Relaxed structures: P6/mmm ZrB2(0001) on I41/amd BaCu2O2(112)

12 cells of ZrB2(0001) on 2 of BaCu2O2(112), with [11-20] along [11-1]; the film is strained by +1.6% and −2.1% in the plane and +0.4% along its normal. The learned potential PET-MAD placed the film on the substrate, for up to three pairs of terminations. DFT then relaxed up to 6 Å on each side of the interface, with the rest of the substrate held and the rest of the film rigid, and the same atoms of each slab alone.

The interface (96 B, 24 Ba, 48 Cu, 48 O and 48 Zr atoms), relaxed in r2SCAN+rVV10:
264
Lattice="6.4295 0 0 0 16.1014 0 0 0 46.08" pbc="T T F"
O 2.097 3.774 6.929
Cu 0.6 4.772 6.87
O 2.097 11.825 6.929
Cu 0.6 12.823 6.87
O 5.758 6.007 7.01
O 5.758 14.058 7.01
Ba 3.591 5.542 8.027
Ba 3.591 13.593 8.027
Cu 1.831 2.728 8.345
Ba 0.251 7.869 8.296
Cu 1.831 10.779 8.345
Ba 0.251 15.92 8.296
Cu 6.06 3.548 8.599
Cu 6.06 11.598 8.599
Cu 3.141 0.823 9.931
O 1.629 1.827 9.915
O 4.842 3.99 9.94
O 4.72 7.975 9.906
Cu 3.141 8.874 9.931
O 1.629 9.878 9.915
O 4.842 12.041 9.94
O 4.72 16.026 9.906
O 1.451 6.064 9.984
O 1.451 14.114 9.984
Cu 6.22 5.235 10.316
Cu 6.22 13.285 10.316
Ba 2.744 4.033 11.43
Cu 4.451 6.958 11.413
Ba 2.744 12.083 11.43
Cu 4.451 15.009 11.413
Ba 5.963 1.958 11.462
Cu 1.253 7.082 11.471
Ba 5.963 10.009 11.462
Cu 1.253 15.133 11.471
O 0.904 0 12.972
Cu 2.431 1.006 13.037
Cu 5.646 5.032 13.037
O 4.119 6.038 12.972
O 0.904 8.051 12.972
Cu 2.431 9.057 13.037
Cu 5.646 13.082 13.037
O 4.119 14.089 12.972
O 3.958 2.013 13.102
O 0.743 4.025 13.102
O 3.958 10.063 13.102
O 0.743 12.076 13.102
Ba 5.298 0 14.607
Cu 0.476 3.019 14.607
Cu 3.691 3.019 14.607
Ba 2.084 6.038 14.607
Ba 5.298 8.051 14.607
Cu 0.476 11.07 14.607
Cu 3.691 11.07 14.607
Ba 2.084 14.089 14.607
O 0.21 2.013 16.111
O 3.425 4.025 16.111
O 0.21 10.063 16.111
O 3.425 12.076 16.111
O 3.263 0 16.241
Cu 1.737 1.006 16.176
Cu 4.951 5.032 16.176
O 0.048 6.038 16.241
O 3.263 8.051 16.241
Cu 1.737 9.057 16.176
Cu 4.951 13.082 16.176
O 0.048 14.089 16.241
Ba 4.604 2.013 17.746
Ba 1.389 4.025 17.746
Cu 2.997 7.044 17.746
Cu 6.211 7.044 17.746
Ba 4.604 10.063 17.746
Ba 1.389 12.076 17.746
Cu 2.997 15.095 17.746
Cu 6.211 15.095 17.746
O 5.945 0 19.25
Cu 1.042 1.006 19.315
Cu 4.257 5.032 19.315
O 2.73 6.038 19.25
O 5.945 8.051 19.25
Cu 1.042 9.057 19.315
Cu 4.257 13.082 19.315
O 2.73 14.089 19.25
O 2.569 2.013 19.38
O 5.783 4.025 19.38
O 2.569 10.063 19.38
O 5.783 12.076 19.38
Cu 5.615 2.921 20.816
Cu 2.377 3.085 20.829
Cu 5.57 10.99 20.806
Cu 2.283 11.125 20.817
Ba 0.694 6.077 20.909
Ba 3.903 7.968 20.876
Ba 0.667 14.124 20.957
Ba 3.915 15.983 20.951
O 5.362 1.879 22.296
O 2.123 4.119 22.31
O 5.294 9.94 22.263
O 1.998 12.146 22.3
Cu 0.354 8.924 22.427
Cu 0.415 0.845 22.544
Cu 3.615 5.15 22.536
Cu 3.535 13.113 22.508
O 5.12 6.167 22.63
O 1.859 7.935 22.551
O 5.059 14.069 22.672
O 1.913 15.929 22.67
Ba 3.166 10.025 23.661
Ba 3.198 1.991 23.781
Ba 6.411 4.002 23.779
Ba 6.366 11.946 23.809
Cu 5.495 7.043 24.427
Cu 1.406 7.596 24.494
Cu 1.91 15.265 24.639
Cu 4.456 14.369 24.663
Cu 6.108 0.071 24.847
Cu 3.228 6.078 24.885
O 1.498 2.914 25.7
O 4.773 2.909 25.713
O 4.739 10.335 25.686
O 1.488 10.401 25.655
Zr 6.33 9.279 26.88
Zr 1.491 1.193 26.997
Zr 4.725 1.202 27.031
Zr 3.111 3.839 26.967
Zr 1.497 6.557 26.996
Zr 4.725 6.553 27.031
Zr 3.112 9.274 26.984
Zr 3.115 14.614 27.017
Zr 6.331 14.611 26.978
Zr 6.322 3.813 27.053
Zr 1.52 11.91 27.074
Zr 4.714 11.925 27.053
B 3.109 0.295 28.74
B 6.328 0.288 28.743
B 3.107 2.083 28.728
B 6.328 2.075 28.75
B 1.511 4.764 28.708
B 4.713 4.764 28.715
B 3.11 5.656 28.721
B 6.328 5.662 28.728
B 3.11 7.451 28.703
B 6.329 7.462 28.695
B 1.499 8.349 28.686
B 4.727 8.355 28.687
B 1.5 10.12 28.744
B 4.728 10.124 28.745
B 3.118 11.025 28.741
B 6.327 11.021 28.726
B 1.504 13.726 28.742
B 4.727 13.723 28.743
B 1.502 15.5 28.733
B 4.723 15.496 28.736
B 1.51 2.981 28.758
B 4.711 2.984 28.764
B 3.118 12.827 28.753
B 6.329 12.825 28.752
Zr 1.505 1.188 30.516
Zr 4.718 1.188 30.516
Zr 3.111 3.877 30.513
Zr 6.328 3.877 30.512
Zr 1.505 6.559 30.493
Zr 4.72 6.559 30.493
Zr 3.113 9.234 30.502
Zr 6.328 9.233 30.509
Zr 1.506 11.92 30.514
Zr 4.723 11.921 30.514
Zr 3.113 14.609 30.514
Zr 6.328 14.609 30.518
B 3.113 0.297 32.285
B 6.328 0.297 32.285
B 3.113 2.079 32.285
B 6.328 2.079 32.285
B 1.506 2.981 32.285
B 4.72 2.981 32.285
B 1.506 4.763 32.285
B 4.72 4.763 32.285
B 3.113 5.665 32.285
B 6.328 5.665 32.285
B 3.113 7.446 32.285
B 6.328 7.446 32.285
B 1.506 8.348 32.285
B 4.72 8.348 32.285
B 1.506 10.13 32.285
B 4.72 10.13 32.285
B 3.113 11.032 32.285
B 6.328 11.032 32.285
B 3.113 12.813 32.285
B 6.328 12.813 32.285
B 1.506 13.715 32.285
B 4.72 13.715 32.285
B 1.506 15.497 32.285
B 4.72 15.497 32.285
Zr 1.506 1.189 34.065
Zr 4.72 1.189 34.065
Zr 3.113 3.872 34.065
Zr 6.328 3.872 34.065
Zr 1.506 6.556 34.065
Zr 4.72 6.556 34.065
Zr 3.113 9.239 34.065
Zr 6.328 9.239 34.065
Zr 1.506 11.923 34.065
Zr 4.72 11.923 34.065
Zr 3.113 14.607 34.065
Zr 6.328 14.607 34.065
B 3.113 0.296 35.833
B 6.328 0.296 35.833
B 3.113 2.079 35.833
B 6.328 2.079 35.833
B 1.506 2.979 35.833
B 4.72 2.979 35.833
B 1.506 4.762 35.833
B 4.72 4.762 35.833
B 3.113 5.663 35.833
B 6.328 5.663 35.833
B 3.113 7.446 35.833
B 6.328 7.446 35.833
B 1.506 8.346 35.833
B 4.72 8.346 35.833
B 1.506 10.129 35.833
B 4.72 10.129 35.833
B 3.113 11.03 35.833
B 6.328 11.03 35.833
B 3.113 12.813 35.833
B 6.328 12.813 35.833
B 1.506 13.713 35.833
B 4.72 13.713 35.833
B 1.506 15.496 35.833
B 4.72 15.496 35.833
Zr 1.505 1.187 37.623
Zr 4.72 1.187 37.623
Zr 3.113 3.87 37.623
Zr 6.327 3.87 37.623
Zr 1.505 6.554 37.623
Zr 4.72 6.554 37.623
Zr 3.113 9.238 37.623
Zr 6.327 9.238 37.623
Zr 1.505 11.921 37.623
Zr 4.72 11.921 37.623
Zr 3.113 14.605 37.623
Zr 6.327 14.605 37.623
B 3.116 0.3 39.264
B 6.33 0.3 39.264
B 3.113 2.072 39.263
B 6.327 2.072 39.263
B 1.508 2.984 39.264
B 4.723 2.984 39.264
B 1.505 4.756 39.263
B 4.72 4.756 39.263
B 3.116 5.667 39.264
B 6.33 5.667 39.264
B 3.113 7.439 39.263
B 6.327 7.439 39.263
B 1.508 8.351 39.264
B 4.723 8.351 39.264
B 1.505 10.123 39.263
B 4.72 10.123 39.263
B 3.116 11.034 39.264
B 6.33 11.034 39.264
B 3.113 12.806 39.263
B 6.327 12.806 39.263
B 1.508 13.718 39.264
B 4.723 13.718 39.264
B 1.505 15.49 39.263
B 4.72 15.49 39.263

The strained slab of P6/mmm ZrB2(0001) alone (96 B and 48 Zr atoms), relaxed in r2SCAN+rVV10:
144
Lattice="6.4295 0 0 0 16.1014 0 0 0 25.6" pbc="T T F"
Zr 1.521 1.13 6.694
Zr 4.736 1.13 6.694
Zr 3.128 3.814 6.694
Zr 6.343 3.814 6.694
Zr 1.521 6.497 6.694
Zr 4.736 6.497 6.694
Zr 3.128 9.181 6.694
Zr 6.343 9.181 6.694
Zr 1.521 11.864 6.694
Zr 4.736 11.864 6.694
Zr 3.128 14.548 6.694
Zr 6.343 14.548 6.694
B 3.128 0.239 8.392
B 6.343 0.239 8.392
B 3.128 2.021 8.392
B 6.343 2.022 8.392
B 1.521 2.922 8.392
B 4.735 2.922 8.392
B 1.521 4.705 8.392
B 4.736 4.705 8.392
B 3.128 5.606 8.392
B 6.343 5.606 8.392
B 3.128 7.388 8.392
B 6.343 7.389 8.392
B 1.521 8.289 8.392
B 4.736 8.29 8.392
B 1.521 10.072 8.392
B 4.736 10.072 8.392
B 3.128 10.973 8.392
B 6.343 10.973 8.392
B 3.128 12.756 8.392
B 6.343 12.756 8.392
B 1.521 13.657 8.392
B 4.736 13.657 8.392
B 1.521 15.439 8.392
B 4.736 15.439 8.392
Zr 1.521 1.13 10.172
Zr 4.736 1.13 10.172
Zr 3.128 3.814 10.172
Zr 6.343 3.814 10.172
Zr 1.521 6.497 10.172
Zr 4.736 6.497 10.172
Zr 3.128 9.181 10.172
Zr 6.343 9.181 10.172
Zr 1.521 11.864 10.172
Zr 4.736 11.864 10.172
Zr 3.128 14.548 10.172
Zr 6.343 14.548 10.172
B 3.128 0.239 11.948
B 6.343 0.239 11.948
B 3.128 2.021 11.948
B 6.343 2.021 11.948
B 1.521 2.923 11.948
B 4.736 2.923 11.948
B 1.521 4.704 11.948
B 4.736 4.704 11.948
B 3.128 5.606 11.948
B 6.343 5.606 11.948
B 3.128 7.388 11.948
B 6.343 7.388 11.948
B 1.521 8.29 11.948
B 4.736 8.29 11.948
B 1.521 10.072 11.948
B 4.736 10.072 11.948
B 3.128 10.973 11.948
B 6.343 10.973 11.948
B 3.128 12.755 11.948
B 6.343 12.755 11.948
B 1.521 13.657 11.948
B 4.736 13.657 11.948
B 1.521 15.439 11.948
B 4.736 15.439 11.948
Zr 1.521 1.131 13.729
Zr 4.736 1.131 13.729
Zr 3.128 3.814 13.729
Zr 6.343 3.814 13.729
Zr 1.521 6.498 13.729
Zr 4.736 6.498 13.729
Zr 3.128 9.181 13.729
Zr 6.343 9.181 13.729
Zr 1.521 11.865 13.729
Zr 4.736 11.865 13.729
Zr 3.128 14.548 13.729
Zr 6.343 14.548 13.729
B 3.128 0.237 15.496
B 6.343 0.237 15.496
B 3.128 2.02 15.496
B 6.343 2.02 15.496
B 1.521 2.921 15.496
B 4.736 2.921 15.496
B 1.521 4.704 15.496
B 4.736 4.704 15.496
B 3.128 5.605 15.496
B 6.343 5.605 15.496
B 3.128 7.388 15.496
B 6.343 7.388 15.496
B 1.521 8.288 15.496
B 4.736 8.288 15.496
B 1.521 10.071 15.496
B 4.736 10.071 15.496
B 3.128 10.972 15.496
B 6.343 10.972 15.496
B 3.128 12.755 15.496
B 6.343 12.755 15.496
B 1.521 13.655 15.496
B 4.736 13.655 15.496
B 1.521 15.438 15.496
B 4.736 15.438 15.496
Zr 1.52 1.129 17.286
Zr 4.735 1.129 17.286
Zr 3.128 3.812 17.286
Zr 6.343 3.812 17.286
Zr 1.52 6.496 17.286
Zr 4.735 6.496 17.286
Zr 3.128 9.18 17.286
Zr 6.343 9.18 17.286
Zr 1.52 11.863 17.286
Zr 4.735 11.863 17.286
Zr 3.128 14.547 17.286
Zr 6.343 14.547 17.286
B 3.131 0.242 18.928
B 6.346 0.242 18.928
B 3.128 2.014 18.926
B 6.343 2.014 18.926
B 1.523 2.926 18.928
B 4.738 2.926 18.928
B 1.52 4.698 18.926
B 4.735 4.698 18.926
B 3.131 5.609 18.928
B 6.346 5.609 18.928
B 3.128 7.381 18.926
B 6.343 7.381 18.926
B 1.523 8.293 18.928
B 4.738 8.293 18.928
B 1.52 10.065 18.926
B 4.735 10.065 18.926
B 3.131 10.976 18.928
B 6.346 10.976 18.928
B 3.128 12.748 18.926
B 6.343 12.748 18.926
B 1.523 13.66 18.928
B 4.738 13.66 18.928
B 1.52 15.432 18.926
B 4.735 15.432 18.926

The interface (96 B, 24 Ba, 48 Cu, 48 O and 48 Zr atoms), relaxed in r2SCAN+rVV10:
264
Lattice="6.4295 0 0 0 16.1014 0 0 0 46.08" pbc="T T F"
O 2.097 3.774 7.131
Cu 0.6 4.772 7.073
O 2.097 11.825 7.131
Cu 0.6 12.823 7.073
O 5.758 6.007 7.213
O 5.758 14.058 7.213
Ba 3.591 5.542 8.23
Ba 3.591 13.593 8.23
Cu 1.831 2.728 8.548
Ba 0.251 7.869 8.499
Cu 1.831 10.779 8.548
Ba 0.251 15.92 8.499
Cu 6.06 3.548 8.802
Cu 6.06 11.598 8.802
Cu 3.141 0.823 10.134
O 1.629 1.827 10.117
O 4.842 3.99 10.142
O 4.72 7.975 10.108
Cu 3.141 8.874 10.134
O 1.629 9.878 10.117
O 4.842 12.041 10.142
O 4.72 16.026 10.108
O 1.451 6.064 10.187
O 1.451 14.114 10.187
Cu 6.22 5.235 10.519
Cu 6.22 13.285 10.519
Ba 2.744 4.033 11.633
Cu 4.451 6.958 11.616
Ba 2.744 12.083 11.633
Cu 4.451 15.009 11.616
Ba 5.963 1.958 11.665
Cu 1.253 7.082 11.674
Ba 5.963 10.009 11.665
Cu 1.253 15.133 11.674
O 0.904 0 13.175
Cu 2.431 1.006 13.24
Cu 5.646 5.032 13.24
O 4.119 6.038 13.175
O 0.904 8.051 13.175
Cu 2.431 9.057 13.24
Cu 5.646 13.082 13.24
O 4.119 14.089 13.175
O 3.958 2.013 13.305
O 0.743 4.025 13.305
O 3.958 10.063 13.305
O 0.743 12.076 13.305
Ba 5.298 0 14.81
Cu 0.476 3.019 14.81
Cu 3.691 3.019 14.81
Ba 2.084 6.038 14.81
Ba 5.298 8.051 14.81
Cu 0.476 11.07 14.81
Cu 3.691 11.07 14.81
Ba 2.084 14.089 14.81
O 0.21 2.013 16.314
O 3.425 4.025 16.314
O 0.21 10.063 16.314
O 3.425 12.076 16.314
O 3.263 0 16.444
Cu 1.737 1.006 16.379
Cu 4.951 5.032 16.379
O 0.048 6.038 16.444
O 3.263 8.051 16.444
Cu 1.737 9.057 16.379
Cu 4.951 13.082 16.379
O 0.048 14.089 16.444
Ba 4.604 2.013 17.948
Ba 1.389 4.025 17.948
Cu 2.997 7.044 17.948
Cu 6.211 7.044 17.948
Ba 4.604 10.063 17.948
Ba 1.389 12.076 17.948
Cu 2.997 15.095 17.948
Cu 6.211 15.095 17.948
O 5.945 0 19.453
Cu 1.042 1.006 19.518
Cu 4.257 5.032 19.518
O 2.73 6.038 19.453
O 5.945 8.051 19.453
Cu 1.042 9.057 19.518
Cu 4.257 13.082 19.518
O 2.73 14.089 19.453
O 2.569 2.013 19.583
O 5.783 4.025 19.583
O 2.569 10.063 19.583
O 5.783 12.076 19.583
Cu 5.623 2.897 21.004
Cu 2.309 3.1 21.015
Cu 5.764 10.943 21.004
Cu 2.329 11.139 21.016
Ba 0.651 14.157 21.009
Ba 3.885 0.015 21.066
Ba 0.688 6.124 21.162
Ba 3.925 8.026 21.195
O 2.097 12.237 22.438
O 5.345 1.845 22.485
O 2.026 4.149 22.475
O 5.569 9.908 22.489
Cu 3.563 13.295 22.605
Cu 0.368 0.76 22.73
Cu 3.529 5.153 22.671
O 5.028 14.367 22.78
O 1.884 15.832 22.776
O 5.026 6.18 22.87
Cu 0.645 8.959 22.881
O 2.104 7.918 23.152
Ba 6.228 3.988 23.908
Ba 6.378 12.328 23.893
Ba 3.048 1.944 23.972
Ba 3.47 10.255 23.997
Cu 2.421 14.789 24.331
Cu 4.76 14.58 24.717
Cu 4.611 6.392 24.769
Cu 1.941 7.237 25.154
Cu 0.754 9.523 25.284
O 4.64 0.694 25.458
O 1.52 3.295 25.519
O 4.685 8.578 25.458
O 1.591 11.378 25.452
Cu 0.656 15.395 25.59
B 3.794 8.155 26.548
B 5.54 9.14 26.535
B 3.941 13.579 26.549
B 5.505 0.193 26.567
B 3.831 1.137 26.626
B 0.631 2.816 26.619
B 2.332 3.808 26.625
B 5.442 5.515 26.622
B 0.71 11.853 26.631
B 2.326 14.494 26.576
B 2.244 0.188 26.723
B 5.431 3.757 26.743
B 2.245 5.574 26.703
B 0.666 6.408 26.664
B 3.85 6.385 26.683
B 0.694 8.151 26.736
B 2.368 10.902 26.654
B 5.514 10.931 26.68
B 3.994 11.823 26.692
B 0.716 13.612 26.735
B 5.495 14.467 26.677
B 0.683 1.059 26.769
B 3.924 2.902 26.806
B 2.273 9.091 26.758
Zr 2.303 1.964 28.43
Zr 5.517 1.969 28.437
Zr 0.651 4.663 28.419
Zr 3.874 4.66 28.427
Zr 2.299 7.341 28.435
Zr 5.508 7.324 28.42
Zr 0.681 10.015 28.424
Zr 3.911 10.031 28.41
Zr 2.331 12.721 28.408
Zr 5.524 12.714 28.409
Zr 3.894 15.379 28.417
Zr 0.69 15.379 28.458
B 2.295 0.181 30.191
B 5.509 0.178 30.194
B 0.687 1.08 30.207
B 3.901 1.077 30.187
B 0.682 2.863 30.187
B 3.898 2.863 30.199
B 2.287 3.761 30.192
B 5.501 3.76 30.194
B 2.286 5.544 30.198
B 5.502 5.547 30.187
B 0.681 6.446 30.185
B 3.897 6.446 30.198
B 0.686 8.232 30.189
B 3.9 8.231 30.187
B 2.296 9.13 30.196
B 5.511 9.13 30.181
B 2.3 10.913 30.176
B 5.512 10.913 30.191
B 0.693 11.812 30.182
B 3.91 11.809 30.186
B 0.69 13.592 30.204
B 3.911 13.598 30.182
B 2.298 14.493 30.187
B 5.513 14.494 30.198
Zr 2.294 1.97 31.958
Zr 5.509 1.97 31.958
Zr 0.687 4.654 31.958
Zr 3.901 4.654 31.958
Zr 2.294 7.337 31.958
Zr 5.509 7.337 31.958
Zr 0.687 10.021 31.958
Zr 3.901 10.021 31.958
Zr 2.294 12.704 31.958
Zr 5.509 12.704 31.958
Zr 0.687 15.388 31.958
Zr 3.901 15.388 31.958
B 2.294 0.177 33.739
B 5.509 0.177 33.739
B 0.686 1.079 33.739
B 3.901 1.079 33.739
B 0.687 2.861 33.739
B 3.901 2.861 33.739
B 2.294 3.763 33.739
B 5.509 3.763 33.739
B 2.294 5.544 33.739
B 5.509 5.544 33.739
B 0.686 6.446 33.739
B 3.901 6.446 33.739
B 0.687 8.228 33.739
B 3.901 8.228 33.739
B 2.294 9.13 33.739
B 5.509 9.13 33.739
B 2.294 10.911 33.739
B 5.509 10.911 33.739
B 0.686 11.813 33.739
B 3.901 11.813 33.739
B 0.687 13.595 33.739
B 3.901 13.595 33.739
B 2.294 14.497 33.739
B 5.509 14.497 33.739
Zr 2.292 1.969 35.497
Zr 5.507 1.969 35.497
Zr 0.685 4.653 35.497
Zr 3.9 4.653 35.497
Zr 2.292 7.336 35.497
Zr 5.507 7.336 35.497
Zr 0.685 10.02 35.497
Zr 3.9 10.02 35.497
Zr 2.292 12.703 35.497
Zr 5.507 12.703 35.497
Zr 0.685 15.387 35.497
Zr 3.9 15.387 35.497
B 2.293 0.177 37.307
B 5.508 0.177 37.307
B 0.684 1.074 37.308
B 3.899 1.074 37.308
B 0.685 2.861 37.307
B 3.9 2.861 37.307
B 2.292 3.758 37.308
B 5.507 3.758 37.308
B 2.293 5.545 37.307
B 5.508 5.545 37.307
B 0.684 6.441 37.308
B 3.899 6.441 37.308
B 0.685 8.228 37.307
B 3.9 8.228 37.307
B 2.292 9.125 37.308
B 5.507 9.125 37.308
B 2.293 10.912 37.307
B 5.508 10.912 37.307
B 0.684 11.808 37.308
B 3.899 11.808 37.308
B 0.685 13.595 37.307
B 3.9 13.595 37.307
B 2.292 14.492 37.308
B 5.507 14.492 37.308
Zr 2.292 1.97 39.015
Zr 5.506 1.97 39.015
Zr 0.684 4.654 39.015
Zr 3.899 4.654 39.015
Zr 2.292 7.338 39.015
Zr 5.506 7.338 39.015
Zr 0.684 10.021 39.015
Zr 3.899 10.021 39.015
Zr 2.292 12.705 39.015
Zr 5.506 12.705 39.015
Zr 0.684 15.388 39.015
Zr 3.899 15.388 39.015

The strained slab of P6/mmm ZrB2(0001) alone (96 B and 48 Zr atoms), relaxed in r2SCAN+rVV10:
144
Lattice="6.4295 0 0 0 16.1014 0 0 0 25.6" pbc="T T F"
B 2.295 0.17 6.636
B 5.509 0.17 6.636
B 0.687 1.114 6.636
B 3.902 1.115 6.636
B 0.687 2.853 6.636
B 3.902 2.853 6.636
B 2.295 3.798 6.636
B 5.509 3.798 6.636
B 2.295 5.537 6.636
B 5.509 5.537 6.636
B 0.687 6.482 6.636
B 3.902 6.481 6.636
B 0.687 8.22 6.636
B 3.902 8.22 6.636
B 2.295 9.165 6.636
B 5.509 9.165 6.636
B 2.294 10.904 6.636
B 5.509 10.904 6.636
B 0.687 11.849 6.636
B 3.902 11.848 6.636
B 0.687 13.587 6.636
B 3.902 13.587 6.636
B 2.294 14.532 6.636
B 5.509 14.532 6.636
Zr 2.294 1.984 8.288
Zr 5.509 1.984 8.289
Zr 0.687 4.668 8.288
Zr 3.902 4.668 8.289
Zr 2.294 7.351 8.288
Zr 5.509 7.351 8.289
Zr 0.687 10.035 8.288
Zr 3.902 10.035 8.289
Zr 2.294 12.718 8.288
Zr 5.509 12.718 8.289
Zr 0.687 15.402 8.289
Zr 3.902 15.402 8.288
B 2.294 0.192 10.093
B 5.509 0.192 10.094
B 0.687 1.092 10.094
B 3.902 1.092 10.093
B 0.687 2.876 10.093
B 3.902 2.876 10.094
B 2.294 3.776 10.093
B 5.509 3.776 10.093
B 2.294 5.559 10.093
B 5.509 5.559 10.094
B 0.687 6.459 10.093
B 3.902 6.459 10.094
B 0.687 8.243 10.093
B 3.902 8.243 10.093
B 2.294 9.143 10.093
B 5.509 9.143 10.094
B 2.294 10.927 10.094
B 5.509 10.927 10.094
B 0.687 11.826 10.093
B 3.902 11.826 10.094
B 0.687 13.61 10.094
B 3.902 13.61 10.093
B 2.294 14.51 10.093
B 5.509 14.51 10.094
Zr 2.294 1.984 11.872
Zr 5.509 1.984 11.872
Zr 0.687 4.668 11.872
Zr 3.902 4.668 11.872
Zr 2.294 7.351 11.872
Zr 5.509 7.351 11.872
Zr 0.687 10.035 11.872
Zr 3.902 10.035 11.872
Zr 2.294 12.718 11.872
Zr 5.509 12.718 11.872
Zr 0.687 15.402 11.872
Zr 3.902 15.402 11.872
B 2.294 0.191 13.653
B 5.509 0.191 13.653
B 0.687 1.093 13.652
B 3.902 1.093 13.652
B 0.687 2.874 13.653
B 3.902 2.874 13.653
B 2.294 3.776 13.652
B 5.509 3.776 13.652
B 2.294 5.558 13.653
B 5.509 5.558 13.653
B 0.687 6.46 13.652
B 3.902 6.46 13.652
B 0.687 8.241 13.653
B 3.902 8.241 13.653
B 2.294 9.143 13.652
B 5.509 9.143 13.652
B 2.294 10.925 13.653
B 5.509 10.925 13.653
B 0.687 11.827 13.652
B 3.902 11.827 13.652
B 0.687 13.609 13.653
B 3.902 13.609 13.653
B 2.294 14.511 13.652
B 5.509 14.511 13.652
Zr 2.293 1.983 15.411
Zr 5.508 1.983 15.411
Zr 0.686 4.667 15.411
Zr 3.9 4.667 15.411
Zr 2.293 7.35 15.411
Zr 5.508 7.35 15.411
Zr 0.686 10.034 15.411
Zr 3.9 10.034 15.411
Zr 2.293 12.717 15.411
Zr 5.508 12.717 15.411
Zr 0.686 15.401 15.411
Zr 3.9 15.401 15.411
B 2.293 0.191 17.221
B 5.508 0.191 17.221
B 0.685 1.088 17.221
B 3.9 1.088 17.221
B 0.686 2.875 17.221
B 3.901 2.875 17.221
B 2.292 3.771 17.221
B 5.507 3.771 17.221
B 2.293 5.558 17.221
B 5.508 5.558 17.221
B 0.685 6.455 17.221
B 3.9 6.455 17.221
B 0.686 8.242 17.221
B 3.901 8.242 17.221
B 2.292 9.139 17.221
B 5.507 9.139 17.221
B 2.293 10.925 17.221
B 5.508 10.925 17.221
B 0.685 11.822 17.221
B 3.9 11.822 17.221
B 0.686 13.609 17.221
B 3.901 13.609 17.221
B 2.292 14.506 17.221
B 5.507 14.506 17.221
Zr 2.292 1.984 18.929
Zr 5.507 1.984 18.929
Zr 0.685 4.668 18.929
Zr 3.899 4.668 18.929
Zr 2.292 7.351 18.929
Zr 5.507 7.351 18.929
Zr 0.685 10.035 18.929
Zr 3.899 10.035 18.929
Zr 2.292 12.718 18.929
Zr 5.507 12.718 18.929
Zr 0.685 15.402 18.929
Zr 3.899 15.402 18.929
